Relaxed surfaces of MnCuRh4Sr4 (P2/m)

Miller indices refer to the conventional cell with roughly a = 7.6 Å, b = 4.4 Å, c = 8.5 Å, beta = 90.3°. A slab's termination, or an adsorbate's site, needn't be the most stable one. Unless it was free, the lattice is the bulk crystal's, which may come from another functional.

A (001) slab (4 Cu, 4 Mn, 16 Rh and 16 Sr atoms), relaxed in r2SCAN:
40
Lattice="7.5687 0 0 0 8.7127 0 0 0 29.1523" pbc="T T F"
Sr 2.537 0 7.844
Sr 6.275 2.178 7.796
Sr 2.537 4.356 7.844
Sr 6.275 6.535 7.796
Rh 5.04 0 9.677
Rh 1.233 2.178 9.709
Rh 5.04 4.356 9.677
Rh 1.233 6.535 9.709
Mn 7.553 0 10.193
Cu 3.767 2.178 10.165
Mn 7.553 4.356 10.193
Cu 3.767 6.535 10.165
Rh 6.294 2.178 10.632
Rh 6.294 6.535 10.632
Rh 2.501 0 10.657
Rh 2.501 4.356 10.657
Sr 4.984 0 12.59
Sr 1.272 2.178 12.636
Sr 4.984 4.356 12.59
Sr 1.272 6.535 12.636
Sr 6.226 2.178 16.517
Sr 6.226 6.535 16.517
Sr 2.515 0 16.562
Sr 2.515 4.356 16.562
Rh 4.998 0 18.495
Rh 1.204 2.178 18.521
Rh 4.998 4.356 18.495
Rh 1.204 6.535 18.521
Mn 7.514 0 18.959
Cu 3.732 2.178 18.987
Mn 7.514 4.356 18.959
Cu 3.732 6.535 18.987
Rh 6.265 2.178 19.443
Rh 6.265 6.535 19.443
Rh 2.458 0 19.475
Rh 2.458 4.356 19.475
Sr 4.962 0 21.308
Sr 4.962 4.356 21.308
Sr 1.224 2.178 21.357
Sr 1.224 6.535 21.357
